Relaxed structures from a DFT study of the reaction Si-O + H2O → Si-OH + H-O of one molecule with one Si-O bond in amorphous SiO2 with one OH group to six Si (modelled as Si36O75H6)

They can include metastable forms, forms that only their symmetry keeps from distorting, and reference structures, such as a clean host or a free molecule. Many lattices were held, and may come from another functional. Learned potentials proposed many of the starting structures, and made any amorphous part.

A cell of the film after the gas was taken out (6 H, 75 O and 36 Si atoms), relaxed in r2SCAN+rVV10:
117
Lattice="11.7475 0.0264 -0.0917 0.0264 11.8436 -0.0586 -0.0916 -0.0584 12.0127" pbc="T T T"
Si 2.848 6.471 0.071
Si 5.639 10.467 0.108
O 9.18 10.764 0.271
Si 10.03 7.436 0.361
O 2.004 7.812 0.416
O 2.071 5.149 0.546
O 9.644 5.885 0.497
O 0.554 9.984 0.465
Si 9.556 0.446 0.647
O 4.311 6.686 0.741
O 11.173 0.493 0.825
Si 10.073 4.353 0.8
O 4.99 9.294 0.999
O 6.054 11.76 0.983
Si 2.774 1.578 1.116
O 2.014 0.168 1.306
Si 0.604 11.299 1.393
O 11.498 4.357 1.543
O 1.83 2.768 1.63
O 8.955 3.624 1.725
Si 1.356 4.3 1.709
Si 4.815 7.866 1.733
O 10.486 8.064 1.77
O 4.145 1.553 1.968
O 8.952 0.989 2.052
Si 5.644 1.007 2.18
O 6.69 2.238 2.156
O 6.244 7.469 2.394
Si 8.266 2.383 2.531
O 7.536 9.783 2.824
O 3.649 8.027 2.851
O 0.406 10.893 2.942
O 1.8 4.995 3.093
H 7.038 10.57 3.096
Si 10.229 7.802 3.336
Si 7.227 8.305 3.391
O 5.757 0.187 3.587
O 8.647 7.558 3.585
O 11.034 6.468 3.758
O 8.425 2.567 4.141
Si 3.313 8.792 4.225
O 10.823 9.054 4.151
Si 0.377 9.987 4.275
O 4.193 10.13 4.287
O 1.737 9.077 4.375
O 2.29 2.898 4.577
Si 1.951 4.481 4.607
O 6.999 4.622 4.715
O 6.484 8.361 4.824
Si 4.857 11.517 4.758
O 4.981 2.68 4.896
H 5.411 3.55 4.924
O 9.681 4.652 5.036
O 3.568 0.624 5.147
Si 10.948 5.617 5.127
Si 8.327 3.804 5.191
H 6.718 5.401 5.228
O 3.188 5.201 5.347
Si 3.521 2.222 5.383
O 0.546 4.703 5.398
H 3.297 6.169 5.404
O 3.916 7.828 5.425
O 0.21 10.927 5.572
Si 5.466 7.901 5.973
O 5.835 11.303 6.025
O 10.795 6.678 6.33
O 5.948 6.431 6.463
O 8.202 3.455 6.783
O 3.145 2.5 6.945
H 0.274 3.345 6.929
O 5.548 8.95 7.178
Si 0.085 10.775 7.18
Si 6.206 10.426 7.336
O 5.098 4.138 7.424
O 11.431 2.934 7.465
O 7.796 10.254 7.479
O 10.38 10.272 7.546
O 1.186 9.68 7.608
Si 5.754 5.552 7.83
Si 10.211 6.743 7.835
O 0.383 0.347 7.918
O 9.105 7.953 7.911
Si 3.7 3.574 8
Si 8.396 4.223 8.212
O 9.615 5.278 8.182
O 2.362 7.435 8.212
Si 9.082 9.564 8.178
O 2.687 4.824 8.252
O 7.141 5.21 8.532
Si 0.12 1.775 8.617
Si 2.02 8.922 8.739
O 5.572 11.116 8.651
O 4.746 6.379 8.774
O 11.443 7.052 8.815
Si 3.127 6.226 8.933
O 3.455 9.622 8.948
O 3.179 0.352 9.304
O 3.943 2.857 9.428
O 8.512 3.13 9.4
O 1.402 2.213 9.505
Si 4.184 10.945 9.472
O 10.646 1.635 9.564
H 11.271 7.168 9.767
O 9.011 9.846 9.774
Si 2.873 1.777 9.988
O 1.251 8.993 10.16
Si 9.547 2.42 10.428
O 2.844 6.266 10.499
O 4.434 10.862 11.057
Si 8.399 9.668 11.258
O 6.808 9.88 11.268
O 8.908 1.318 11.44
O 10.173 3.567 11.383
O 11.219 7.666 11.397
O 3.026 1.743 11.578
Si 0.794 8.607 11.646
O 8.671 8.155 11.769

A cell of the film with the gas or its products, at a minimum along the reaction's path (8 H, 76 O and 36 Si atoms), relaxed in r2SCAN+rVV10:
120
Lattice="12.1212 -0.1404 -0.359 -0.1419 11.7578 -0.3131 -0.3611 -0.3112 11.8695" pbc="T T T"
O 8.001 0.859 -0.137
O 9.37 9.736 -0.124
O 0.465 0.046 0.098
O 10.532 1.512 0.096
Si 7.639 4.418 0.073
Si 2.001 0.537 0.217
O 8.032 5.938 0.452
O 8.735 3.337 0.553
Si 9.059 1.756 0.695
O 1.91 2.069 0.709
Si 2.258 3.637 0.699
O 6.209 4.049 0.679
O 2.589 11.297 0.957
O 3.595 7.303 1.178
O 3.737 3.757 1.288
Si 9.785 9.327 1.379
O 11.394 9.288 1.452
O 1.265 4.56 1.583
Si 8.053 6.842 1.814
O 9.324 7.83 1.751
Si 5.169 4.104 1.885
O 6.768 7.84 1.946
O 9.057 1.288 2.233
O 0.438 7.031 2.197
O 9.151 10.421 2.376
O 5.101 5.57 2.533
Si 2.139 10.88 2.469
Si 3.987 6.738 2.646
O 1.687 9.328 2.63
Si 1.168 5.691 2.742
Si 0.268 8.551 2.727
O 5.674 3.02 2.939
O 5.756 10.141 2.92
O 8.172 5.764 3.013
O 1.039 0.097 3.131
Si 6.119 8.601 3.23
Si 9.375 0.147 3.341
O 2.637 6.124 3.295
O 3.348 11.087 3.488
O 4.699 7.864 3.562
H 8.021 5.981 3.941
O 11.766 8.364 3.863
O 10.848 0.33 3.977
O 0.302 5.089 3.962
Si 4.88 11.051 3.955
O 5.663 0.786 4.134
O 3.438 2.312 4.104
O 0.459 2.466 4.124
Si 5.057 2.286 4.221
H 7.395 0.555 4.274
Si 0.285 0.873 4.313
O 7.192 8.562 4.436
O 8.303 0.296 4.54
H 2.937 2.259 4.928
Si 0.232 3.834 4.956
O 10.89 3.602 5.298
Si 11.228 8.564 5.363
O 9.636 8.914 5.412
O 5.575 3.026 5.545
O 4.994 10.547 5.473
O 0.979 0.444 5.715
Si 8.1 8.493 5.755
H 5.631 11.093 6.01
O 1.384 4.005 6.085
O 8.069 6.918 6.163
O 11.506 7.212 6.208
H 7.63 0.492 6.263
O -0.026 9.882 6.392
Si 0.498 11.356 6.736
O 6.846 0.533 6.841
Si 10.424 3.885 6.82
Si 4.946 3.571 6.917
O 8.955 4.553 6.878
O 4.778 5.179 6.912
O 7.488 9.394 6.965
O 3.466 2.877 7.107
H 5.472 5.695 7.354
Si 8.498 6.015 7.434
O 11.571 0.197 7.502
Si 2.011 3.508 7.489
O 11.526 4.9 7.467
Si 11.343 6.495 7.649
H 7.165 0.391 7.744
O 10.453 2.541 7.706
O 1.829 11.352 7.658
O 5.947 3.126 8.105
O 9.802 6.687 8.148
Si 11.698 1.642 8.214
O 1.003 2.428 8.157
O 7.208 5.942 8.397
O 2.29 4.663 8.588
Si 7.294 9.584 8.562
O 3.609 10.038 9.028
O 7.164 11.178 8.998
O 0.278 7.18 9.08
O 5.948 8.883 9.144
Si 2.172 10.751 9.114
H 7.213 5.331 9.16
O 8.602 8.927 9.242
O 0.996 9.692 9.441
Si 5.743 3.062 9.692
O 11.594 1.442 9.807
O 10.007 10.983 9.855
Si 4.756 9.53 10.047
O 4.313 3.712 10.063
Si 2.948 4.593 10.063
O 5.83 1.515 10.152
Si 0.425 8.373 10.163
O 6.989 3.944 10.331
O 11.052 8.552 10.335
Si 9.709 9.448 10.291
O 2.344 0.105 10.622
Si 6.575 0.153 10.599
O 3.281 6.084 10.57
O 5.373 10.817 10.842
Si 11.02 0.381 10.881
O 1.879 3.885 11.051
O 4.109 8.496 11.092
O 1.488 7.909 11.297
Si 3.017 7.375 11.504

A cell of the film with the gas or its products, at a minimum along the reaction's path (8 H, 76 O and 36 Si atoms), relaxed in r2SCAN+rVV10:
120
Lattice="12.1212 -0.1404 -0.359 -0.1419 11.7578 -0.3131 -0.3611 -0.3112 11.8695" pbc="T T T"
O 0.329 11.701 -0.263
O 8.012 0.809 -0.166
O 9.312 9.45 -0.214
Si 1.981 0.495 0.217
Si 7.656 4.224 0.244
O 10.545 1.286 0.342
O 7.988 5.759 0.592
O 8.835 3.204 0.651
Si 9.034 1.601 0.812
O 1.815 2.005 0.759
Si 2.272 3.544 0.784
O 2.603 11.266 0.943
O 6.321 3.682 0.959
O 3.493 7.62 1.161
Si 9.813 9.138 1.29
O 11.43 9.164 1.321
O 3.769 3.526 1.367
O 1.332 4.509 1.68
O 9.428 7.636 1.747
Si 5.135 4.127 1.941
Si 8.077 6.759 1.868
O 6.892 7.879 1.878
O 5.068 5.729 1.976
O 8.853 1.098 2.329
O 0.504 6.986 2.286
O 9.179 10.246 2.264
Si 4.015 6.851 2.479
Si 2.193 10.864 2.474
O 1.699 9.331 2.649
Si 0.293 8.535 2.705
Si 1.272 5.664 2.817
O 5.859 10.172 2.761
Si 6.198 8.639 3.129
O 1.116 0.096 3.166
O 8.07 5.776 3.152
O 2.779 6.125 3.23
Si 9.322 -0.086 3.35
O 5.421 3.568 3.414
O 4.803 7.861 3.462
O 3.445 11.045 3.45
O 5.595 0.959 3.66
Si 5.033 11.194 3.715
O 10.836 0.241 3.844
O 11.741 8.46 3.818
O 0.391 2.462 4.063
O 0.484 5.086 4.099
H 7.977 6.077 4.064
Si 0.24 0.867 4.264
O 3.338 2.288 4.316
Si 4.961 2.306 4.284
O 8.19 11.502 4.283
O 7.196 8.578 4.394
H 2.9 1.779 5.012
Si 0.279 3.772 5.004
O 10.913 3.571 5.31
Si 11.226 8.619 5.328
O 5.218 10.873 5.29
H 8.288 0.395 5.351
O 9.633 8.93 5.394
O 0.875 0.534 5.727
Si 8.088 8.584 5.722
H 6.109 10.774 5.655
O 5.542 2.51 5.792
O 11.527 7.25 6.134
O 1.388 3.812 6.186
O 7.987 7.054 6.278
H 7.149 1.817 6.411
O -0.071 9.951 6.389
O 8.009 1.384 6.561
O 4.748 4.915 6.728
Si 0.412 11.438 6.749
Si 10.427 3.922 6.811
O 8.983 4.654 6.81
O 7.445 9.62 6.817
Si 4.89 3.334 7.029
H 5.392 5.517 7.128
O 3.423 2.697 7.346
O 11.555 4.942 7.411
H 7.994 1.045 7.467
Si 8.519 6.081 7.459
O 11.486 0.247 7.553
Si 1.978 3.405 7.628
Si 11.38 6.536 7.578
O 1.771 11.469 7.631
O 10.428 2.64 7.79
O 9.854 6.743 8.118
O 5.934 3.072 8.238
Si 11.598 1.666 8.331
O 0.943 2.413 8.376
Si 7.246 9.716 8.431
O 7.28 5.897 8.474
O 2.294 4.618 8.662
O 5.899 8.962 8.941
O 3.589 10.153 8.935
O 7.112 11.287 8.911
O 0.347 7.23 8.973
O 8.533 8.987 9.085
Si 2.143 10.838 9.066
H 7.329 5.268 9.214
O 0.97 9.765 9.352
Si 5.706 3.028 9.832
O 11.399 1.429 9.913
Si 4.731 9.554 9.909
O 9.897 10.951 9.942
Si 0.401 8.435 10.05
O 4.324 3.769 10.19
Si 2.913 4.574 10.157
O 11.001 8.541 10.157
Si 9.625 9.379 10.209
O 5.707 1.478 10.272
O 6.973 3.824 10.504
O 2.328 0.141 10.619
Si 6.552 0.14 10.592
O 3.163 6.069 10.678
O 5.398 10.745 10.799
O 4.067 8.473 10.883
Si 10.96 0.296 10.981
O 1.889 3.809 11.142
O 1.427 8.01 11.223
Si 2.942 7.465 11.449

A cell of the film after the reaction (8 H, 76 O and 36 Si atoms), relaxed in r2SCAN+rVV10:
120
Lattice="12.1212 -0.1404 -0.359 -0.1419 11.7578 -0.3131 -0.3611 -0.3112 11.8695" pbc="T T T"
O 4.041 9.157 -0.329
Si 1.808 0.82 -0.055
O 9.499 10.04 -0.119
O 0.304 0.22 0.031
O 10.235 1.458 0.018
O 7.624 1.078 0.086
O 1.665 2.366 0.332
Si 7.495 4.385 0.361
Si 2.112 3.882 0.574
Si 8.881 1.783 0.815
O 8.693 3.392 0.777
O 2.726 -0.055 0.937
O 6.112 3.767 0.908
O 7.732 5.861 0.922
O 3.335 6.998 1.014
O 3.543 3.778 1.296
Si 9.81 9.41 1.339
O 9.216 7.928 1.388
O 1.075 4.665 1.528
O 11.396 9.359 1.616
Si 4.959 4.011 1.99
O 1.861 9.511 1.991
Si 8.253 6.852 2.093
Si 2.325 11.065 2.089
O 0.46 7.159 2.157
O 8.976 1.255 2.336
O 9.111 10.388 2.414
O 5.011 5.541 2.515
Si 3.831 6.652 2.51
Si 0.559 8.727 2.557
Si 1.057 5.761 2.715
O 7.007 7.681 2.715
O 3.721 11.127 2.861
O 1.293 0.186 3.082
O 5.23 2.981 3.174
O 9.009 5.982 3.219
O 4.418 7.964 3.217
O 2.554 6.048 3.284
Si 9.443 0.101 3.374
O 6.024 9.997 3.515
Si 5.916 8.386 3.639
O 10.997 0.285 3.762
H 9.644 6.482 3.765
O 0.46 2.534 4.017
O 0.209 5.17 3.95
Si 4.873 11.044 3.962
Si 0.405 0.928 4.191
O 0.706 8.795 4.173
O 5.803 0.716 4.362
Si 4.996 2.132 4.501
O 10.381 8.089 4.483
O 3.405 1.867 4.627
O 8.56 0.136 4.743
H 7.642 0.462 4.664
Si 0.223 3.869 4.903
H 9.593 8.534 4.896
Si 11.836 8.498 5.075
O 10.875 3.642 5.237
O 6.06 8.018 5.215
H 8.322 10.204 5.298
H 3.033 1.49 5.437
O 4.166 10.673 5.371
O 8.382 9.267 5.594
O 1.003 0.533 5.651
O 5.623 2.892 5.772
O 11.793 9.908 5.87
O 1.384 3.996 6.037
H 4.664 10.408 6.155
H 5.334 5.834 6.319
Si 7.151 8.473 6.314
O 0.239 7.486 6.45
O 4.642 5.24 6.634
Si 0.396 11.428 6.628
Si 10.438 4.071 6.733
O 9.038 4.875 6.817
Si 4.919 3.688 6.986
O 7.603 7.088 6.986
O 3.467 2.994 7.295
O 11.609 5.065 7.293
O 11.584 0.375 7.442
Si 11.673 6.676 7.392
O 6.497 9.479 7.41
Si 1.976 3.636 7.499
O 10.13 7.182 7.518
O 1.746 11.192 7.497
O 10.436 2.754 7.659
Si 8.8 6.255 7.677
Si 11.637 1.808 8.189
O 0.973 2.598 8.242
O 5.922 3.514 8.25
O 2.242 4.888 8.497
Si 6.857 9.744 8.976
Si 1.987 10.797 9.038
O 0.354 7.221 9.076
O 8.543 5.95 9.229
O 3.434 10.101 9.207
O 8.307 9.1 9.3
O 6.78 11.344 9.287
O 0.817 9.779 9.476
H 7.948 5.261 9.57
O 9.929 11.051 9.652
O 11.369 1.589 9.762
Si 5.635 3.373 9.829
O 5.727 9.027 9.892
Si 2.876 4.993 9.98
O 4.255 4.147 10.145
Si 0.247 8.426 10.138
O 5.557 1.804 10.231
O 10.821 8.546 10.157
Si 9.571 9.569 10.202
O 2.039 0.349 10.309
O 3.146 6.556 10.306
Si 4.416 9.792 10.468
O 6.9 4.083 10.603
Si 6.198 0.433 10.802
Si 10.814 0.47 10.785
O 1.831 4.369 11.044
O 4.904 11.213 11.097
O 1.178 7.98 11.384
Si 2.732 7.529 11.538

A cell of the film after the gas was taken out (6 H, 75 O and 36 Si atoms), relaxed in r2SCAN+rVV10:
117
Lattice="12.1212 -0.1404 -0.359 -0.1419 11.7578 -0.3131 -0.3611 -0.3112 11.8695" pbc="T T T"
O 8.028 0.851 -0.158
O 9.341 9.63 -0.213
O 0.485 0.048 0.07
Si 7.642 4.373 0.098
Si 2.011 0.562 0.203
O 10.551 1.458 0.214
O 8.021 5.9 0.457
O 8.755 3.311 0.577
Si 9.049 1.723 0.741
O 1.887 2.092 0.694
Si 2.252 3.657 0.693
O 6.225 3.977 0.722
O 2.611 11.333 0.95
O 3.608 7.304 1.13
O 3.729 3.747 1.295
Si 9.782 9.289 1.302
O 11.395 9.285 1.385
O 1.264 4.586 1.576
O 9.357 7.789 1.714
Si 8.069 6.826 1.798
Si 5.162 4.072 1.906
O 6.802 7.853 1.911
O 0.438 7.052 2.221
O 8.956 1.256 2.28
O 9.129 10.387 2.28
O 5.112 5.562 2.508
Si 2.164 10.901 2.46
Si 4.003 6.74 2.597
O 1.687 9.355 2.608
Si 1.178 5.71 2.744
Si 0.261 8.586 2.707
O 5.814 10.168 2.926
O 5.619 2.986 2.985
O 8.167 5.769 3.017
O 1.078 0.121 3.14
Si 6.143 8.607 3.188
Si 9.337 0.075 3.335
O 2.659 6.141 3.267
O 4.714 7.883 3.494
O 3.383 11.087 3.477
O 11.741 8.449 3.839
O 10.844 0.266 3.895
H 8.002 6.002 3.938
O 0.337 5.102 3.977
Si 4.903 11.024 3.974
O 0.393 2.472 4.077
O 3.42 2.273 4.184
O 5.667 0.768 4.298
Si 0.256 0.878 4.287
Si 5.038 2.266 4.29
O 7.186 8.528 4.422
H 7.467 0.497 4.504
O 8.352 0.105 4.605
Si 0.218 3.826 4.941
H 2.923 2.173 5.008
O 10.872 3.626 5.278
Si 11.212 8.624 5.348
O 9.617 8.97 5.41
O 4.907 10.389 5.457
O 5.57 3.038 5.593
O 0.925 0.505 5.721
Si 8.085 8.556 5.751
H 5.733 10.263 5.948
O 1.369 3.931 6.081
O 11.48 7.261 6.179
O 8.046 7.025 6.281
O -0.045 9.932 6.396
Si 0.474 11.408 6.747
Si 10.43 3.929 6.802
O 8.972 4.626 6.861
O 7.38 9.542 6.861
Si 4.944 3.553 6.981
O 4.819 5.162 7.045
O 3.458 2.871 7.146
O 11.554 4.941 7.418
Si 1.991 3.494 7.505
H 5.54 5.648 7.481
Si 8.522 6.063 7.488
O 11.561 0.228 7.551
Si 11.369 6.533 7.621
O 1.829 11.402 7.637
O 10.457 2.6 7.71
O 5.946 3.019 8.137
O 0.992 2.438 8.222
O 9.848 6.706 8.184
Si 11.667 1.678 8.257
O 7.256 5.923 8.476
Si 7.273 9.697 8.489
O 2.27 4.677 8.573
O 7.12 11.262 8.947
O 0.333 7.221 9.024
O 3.638 10.107 8.997
O 5.959 8.932 9.08
O 8.616 9.02 9.088
Si 2.192 10.803 9.091
H 7.275 5.279 9.212
O 1.032 9.73 9.418
Si 5.727 3.041 9.728
O 11.518 1.496 9.852
O 9.981 11.019 9.886
O 4.314 3.753 10.049
Si 2.94 4.618 10.042
Si 4.772 9.556 10.01
Si 0.443 8.41 10.117
O 11.052 8.583 10.238
Si 9.693 9.459 10.213
O 5.758 1.521 10.258
O 6.987 3.909 10.356
O 3.266 6.117 10.52
O 2.359 0.148 10.608
Si 6.572 0.168 10.596
O 5.405 10.801 10.85
Si 11.008 0.395 10.923
O 1.887 3.914 11.049
O 4.106 8.511 11.034
O 1.482 7.941 11.275
Si 3.013 7.399 11.463

A cell of the film with the gas or its products, at a minimum along the reaction's path (8 H, 76 O and 36 Si atoms), relaxed in r2SCAN+rVV10:
120
Lattice="12.1212 -0.1404 -0.359 -0.1419 11.7578 -0.3131 -0.3611 -0.3112 11.8695" pbc="T T T"
O 7.94 1.032 -0.206
O 9.252 9.61 -0.187
O 0.392 0.057 0.054
Si 1.913 0.578 0.219
Si 7.609 4.389 0.168
O 10.498 1.476 0.294
O 7.854 5.968 0.402
O 8.813 3.416 0.637
O 1.771 2.095 0.749
Si 8.988 1.803 0.755
Si 2.249 3.627 0.767
O 6.287 3.819 0.884
O 2.509 11.344 0.962
O 3.469 7.742 1.215
O 3.745 3.588 1.345
Si 9.714 9.265 1.322
O 11.331 9.247 1.386
O 1.317 4.6 1.671
Si 7.901 6.897 1.743
O 9.284 7.759 1.747
O 6.755 8.056 1.8
Si 5.115 4.199 1.906
O 5.001 5.796 1.975
O 8.831 1.272 2.268
O 0.44 7.068 2.279
O 9.115 10.396 2.305
Si 3.989 6.933 2.51
Si 2.09 10.961 2.492
Si 0.21 8.608 2.741
O 1.599 9.429 2.707
Si 1.246 5.758 2.799
O 5.747 10.241 2.838
O 7.752 5.898 2.99
O 1.013 0.198 3.168
O 2.731 6.227 3.247
Si 6.154 8.712 3.159
Si 9.266 0.106 3.317
O 5.442 3.563 3.336
O 4.79 7.895 3.529
O 3.33 11.163 3.482
H 8.504 5.93 3.642
H 10.515 6.541 3.69
O 5.583 0.973 3.777
Si 4.905 11.228 3.802
O 10.764 0.373 3.882
O 11.641 8.416 3.854
O 0.326 2.58 4.067
O 0.442 5.188 4.082
O 3.308 2.36 4.249
Si 0.176 0.985 4.283
Si 4.934 2.378 4.28
O 9.896 6.172 4.339
H 7.442 0.67 4.428
O 7.208 8.695 4.381
H 10.235 5.284 4.547
O 8.243 0.139 4.566
H 2.858 1.904 4.974
Si 0.27 3.885 5.01
O 10.884 3.77 5.307
Si 11.188 8.698 5.383
O 5.052 10.869 5.368
O 9.599 9.008 5.49
O 0.849 0.696 5.736
O 5.493 2.622 5.768
Si 8.036 8.654 5.757
H 5.914 10.715 5.784
O 1.363 3.932 6.189
O 11.617 7.441 6.299
O -0.083 10.098 6.265
O 7.877 7.172 6.385
O 4.635 5.018 6.652
Si 0.404 11.546 6.731
Si 10.405 4.05 6.845
O 8.959 4.764 6.845
O 7.364 9.72 6.819
H 5.296 5.662 6.94
Si 4.854 3.451 6.989
O 3.39 2.802 7.338
O 11.533 5.049 7.459
Si 8.471 6.185 7.512
O 11.48 0.32 7.561
Si 1.96 3.516 7.634
O 10.401 2.704 7.72
Si 11.362 6.643 7.676
O 1.898 -0.22 7.935
O 5.885 3.241 8.207
O 9.82 6.847 8.15
Si 11.574 1.753 8.307
O 0.911 2.52 8.357
Si 7.202 9.828 8.44
O 7.277 5.967 8.562
O 2.262 4.733 8.666
O 7.058 11.388 8.923
O 5.87 9.062 8.981
O 3.547 10.22 8.964
O 8.5 9.106 9.091
Si 2.098 10.9 9.064
O 0.29 7.256 9.151
H 7.317 5.28 9.251
O 0.916 9.822 9.318
Si 5.654 3.148 9.789
O 11.373 1.548 9.889
Si 4.705 9.662 9.946
O 9.828 11.089 9.946
Si 0.355 8.546 10.124
O 5.605 1.592 10.211
O 4.306 3.935 10.194
Si 2.878 4.706 10.164
O 10.956 8.692 10.216
Si 9.569 9.516 10.229
O 6.963 3.888 10.439
O 2.259 0.197 10.624
Si 6.487 0.283 10.563
O 3.066 6.202 10.716
O 5.352 10.884 10.813
O 4.054 8.585 10.938
Si 10.905 0.432 10.961
O 1.864 3.899 11.13
O 1.404 8.2 11.305
Si 2.908 7.601 11.501

A cell of the film with the gas or its products, at a minimum along the reaction's path (8 H, 76 O and 36 Si atoms), relaxed in r2SCAN+rVV10:
120
Lattice="12.1212 -0.1404 -0.359 -0.1419 11.7578 -0.3131 -0.3611 -0.3112 11.8695" pbc="T T T"
O 10.294 1.485 -0.088
O 7.705 0.959 -0.035
O 9.574 10.083 -0.036
Si 7.511 4.353 0.147
O 1.739 2.299 0.186
Si 2.168 3.797 0.537
O 8.657 3.337 0.64
O 7.821 5.867 0.584
Si 8.915 1.734 0.698
O 6.087 3.86 0.691
O 2.776 -0.045 0.95
O 3.588 7.016 1.069
O 3.583 3.689 1.284
O 9.294 7.894 1.355
Si 9.832 9.404 1.417
O 1.129 4.569 1.502
Si 8.15 6.866 1.827
O 11.4 9.309 1.784
Si 5.038 3.934 1.891
O 1.825 9.541 1.902
O 0.54 7.1 2.034
Si 2.221 11.104 2.08
O 9.024 1.203 2.204
O 6.856 7.793 2.162
Si 0.622 8.648 2.518
O 9.085 10.352 2.49
O 5.084 5.4 2.568
Si 1.124 5.712 2.647
Si 3.971 6.578 2.587
O 1.11 0.208 2.947
O 5.469 2.784 2.917
O 8.613 5.973 3.086
O 5.813 10.082 3.066
O 3.435 11.187 3.105
O 2.612 5.992 3.234
Si 9.367 0.123 3.366
O 4.593 7.791 3.444
Si 6.053 8.508 3.358
H 9.215 6.388 3.728
O 10.908 0.315 3.817
O 0.211 5.183 3.874
Si 4.788 10.997 3.929
O 0.4 2.535 4.01
Si 0.319 0.925 4.146
O 0.906 8.458 4.112
H 11.403 7.359 4.2
O 3.361 2.152 4.295
Si 4.982 2.179 4.319
O 5.642 0.693 4.432
O 10.53 7.676 4.497
H 7.496 0.544 4.562
O 8.444 0.354 4.656
H 0.836 9.203 4.726
Si 0.125 3.893 4.843
O 6.836 8.444 4.765
O 10.743 3.69 5.108
H 2.928 2.111 5.16
O 4.396 10.352 5.358
O 5.541 3.066 5.537
O 1.011 0.464 5.555
O 11.717 9.891 5.571
Si 10.605 8.716 5.754
O 9.121 9.336 5.877
O 1.232 4.021 6.027
H 5.051 10.184 6.047
Si 7.708 8.571 6.096
O 8.035 7.064 6.55
Si 0.336 11.362 6.507
Si 10.302 4.045 6.624
O 8.788 4.591 6.818
Si 4.902 3.631 6.901
O 4.779 5.238 6.914
O 3.397 2.976 7.045
O 11.344 5.226 7.074
O 11.045 7.91 7.078
O 6.885 9.384 7.241
O 11.535 0.323 7.317
Si 1.937 3.598 7.419
O 1.613 10.984 7.427
H 5.441 5.701 7.46
O 10.509 2.751 7.56
Si 8.328 5.928 7.643
Si 11.066 6.551 7.951
Si 11.653 1.747 8.083
O 5.857 3.109 8.104
O 1.011 2.488 8.157
O 2.204 4.804 8.466
O 6.98 5.815 8.515
O 9.586 6.338 8.596
Si 7.02 9.626 8.844
Si 1.977 10.587 8.949
O 3.473 9.987 9.042
O 6.895 11.223 9.169
H 7.015 5.265 9.326
O 0.105 6.889 9.399
O 8.408 8.981 9.393
O 0.917 9.465 9.42
O 5.779 8.895 9.592
O 9.973 10.976 9.641
O 11.408 1.507 9.653
Si 5.615 3.138 9.694
Si 2.91 4.874 9.92
O 4.25 3.956 9.976
O 2.038 0.129 10.239
O 5.548 1.614 10.201
O 3.263 6.405 10.306
Si 0.297 8.244 10.268
Si 9.643 9.529 10.294
Si 4.501 9.642 10.256
O 6.896 3.923 10.39
O 10.925 8.543 10.354
Si 6.284 0.267 10.696
Si 10.864 0.428 10.721
O 1.885 4.316 11.03
O 5.014 11.014 10.959
O 1.325 7.829 11.441
O 3.807 8.728 11.376
Si 2.893 7.408 11.534
Si 1.499 0.423 11.743
O -0.018 -0.139 11.852

A cell of the film after the reaction (8 H, 76 O and 36 Si atoms), relaxed in r2SCAN+rVV10:
120
Lattice="12.1212 -0.1404 -0.359 -0.1419 11.7578 -0.3131 -0.3611 -0.3112 11.8695" pbc="T T T"
O 10.262 1.485 -0.091
O 0.334 0.2 -0.001
O 7.68 0.947 0.004
O 9.665 10.118 0.04
O 1.741 2.326 0.159
Si 7.494 4.358 0.174
Si 2.151 3.824 0.538
O 7.819 5.867 0.618
Si 8.896 1.732 0.718
O 8.633 3.333 0.66
O 6.068 3.873 0.722
O 2.767 -0.028 0.913
O 3.607 6.987 1.054
O 3.555 3.713 1.307
O 9.27 7.925 1.371
O 1.1 4.593 1.499
Si 9.842 9.42 1.495
Si 5.014 3.927 1.918
Si 8.162 6.866 1.859
O 1.789 9.554 1.857
O 11.379 9.307 1.968
Si 2.202 11.115 2.037
O 0.49 7.128 2.094
O 9.014 1.212 2.226
O 6.849 7.753 2.23
O 9.051 10.368 2.537
O 5.062 5.384 2.62
Si 3.956 6.565 2.582
Si 0.639 8.673 2.592
Si 1.091 5.726 2.655
O 1.113 0.228 2.93
O 5.428 2.756 2.927
O 3.442 11.176 3.034
O 8.673 5.985 3.108
O 5.818 10.065 3.087
O 2.584 6.012 3.23
Si 9.36 0.142 3.397
O 4.541 7.803 3.433
Si 6.022 8.489 3.393
H 9.322 6.401 3.705
O 10.908 0.33 3.816
O 0.203 5.187 3.9
Si 4.761 10.983 3.905
O 0.407 2.537 4.005
Si 0.323 0.924 4.144
O 1.052 8.585 4.171
O 3.341 2.119 4.326
Si 4.961 2.156 4.339
H 11.486 7.119 4.352
H 1.958 8.792 4.437
O 5.618 0.667 4.46
O 10.651 7.599 4.474
H 7.496 0.55 4.609
O 8.452 0.398 4.694
O 6.719 8.412 4.84
Si 0.122 3.88 4.854
O 10.737 3.67 5.111
H 2.906 2.032 5.186
O 4.279 10.311 5.3
O 5.537 3.046 5.546
O 1.015 0.467 5.552
O 11.633 9.934 5.573
Si 10.628 8.691 5.697
O 9.108 9.24 5.722
O 1.226 4.008 6.042
H 4.893 10.13 6.022
Si 7.706 8.527 6.093
O 8.026 7.018 6.539
Si 0.32 11.346 6.489
Si 10.3 4.039 6.625
O 8.779 4.559 6.835
Si 4.906 3.625 6.908
O 4.79 5.234 6.904
O 11.327 5.247 7.041
O 3.401 2.974 7.061
O 11.015 7.921 7.065
O 11.558 0.34 7.32
O 6.985 9.366 7.284
Si 1.941 3.596 7.433
O 1.592 10.94 7.411
H 5.447 5.695 7.459
O 10.531 2.765 7.576
Si 8.321 5.902 7.649
Si 11.05 6.562 7.933
Si 11.666 1.75 8.098
O 5.862 3.114 8.115
O 1.026 2.498 8.197
O 2.212 4.815 8.465
O 6.975 5.805 8.526
O 9.58 6.33 8.594
Si 7.047 9.609 8.887
Si 1.955 10.581 8.941
O 3.457 9.991 9.04
O 6.916 11.209 9.201
H 7.007 5.268 9.345
O 0.095 6.891 9.377
O 8.4 8.958 9.514
O 0.914 9.46 9.454
O 5.765 8.894 9.582
O 11.389 1.506 9.662
Si 5.613 3.133 9.704
O 9.977 10.953 9.662
Si 2.917 4.876 9.919
O 4.235 3.928 9.985
O 2.005 0.142 10.208
O 5.564 1.607 10.204
Si 4.488 9.641 10.249
O 3.305 6.402 10.291
Si 0.298 8.222 10.279
O 6.876 3.932 10.417
O 10.935 8.518 10.396
Si 9.666 9.521 10.36
Si 6.285 0.256 10.712
Si 10.845 0.428 10.729
O 1.882 4.359 11.042
O 5.001 11.009 10.957
O 1.331 7.773 11.434
O 3.797 8.726 11.373
Si 2.907 7.39 11.522
Si 1.485 0.448 11.716
